Relaxed surfaces of GeO2 (I-42d)

Miller indices refer to the conventional cell with roughly a = 5.1 Å, c = 7.4 Å. A slab's termination, or an adsorbate's site, needn't be the most stable one. Unless it was free, the lattice is the bulk crystal's, which may come from another functional.

A (310) slab (14 Ge and 28 O atoms), relaxed in r2SCAN with the first 16 atoms held:
42
Lattice="7.522 0 0 -3.761 7.9899 0 0 0 25.5607" pbc="T T F"
O 2.821 4.308 10.621
O 4.701 2.235 10.771
Ge 0 6.392 11.258
O 0.94 2.559 11.744
O 6.582 0.486 11.894
Ge 1.881 3.995 12.057
O -0.94 7.504 12.219
O 0.94 5.431 12.369
Ge 0 1.598 12.856
O 4.701 5.755 13.342
O 2.821 3.682 13.492
Ge -1.881 7.191 13.655
O -0.94 2.71 13.817
O 0.94 0.637 13.967
Ge 3.761 4.794 14.454
O 4.701 0.961 14.94
O 1.019 0.79 7.184
O 3.061 6.296 7.306
Ge -3.032 7.061 7.448
O -1.498 6.212 7.756
O 0.015 3.622 8.107
Ge 0.669 2.011 8.437
O 4.723 3.83 8.524
Ge -1.28 4.706 8.672
O 2.337 2.118 9.007
O 6.937 1.078 9.255
Ge 3.625 3.103 9.669
O 0.946 7.388 10.153
O -0.932 5.231 10.317
Ge 5.686 0.818 10.451
O -1.014 6.912 15.11
Ge 5.743 2.379 15.295
O 0.816 4.078 15.31
O 4.727 3.784 15.557
O 2.889 5.864 15.555
Ge 3.549 0.174 16.021
Ge 1.41 5.385 16.408
O -0.539 2.034 16.543
Ge 1.109 2.735 16.505
O 2.375 1.43 16.597
O 0.689 6.921 16.996
O 1.572 4.063 17.654
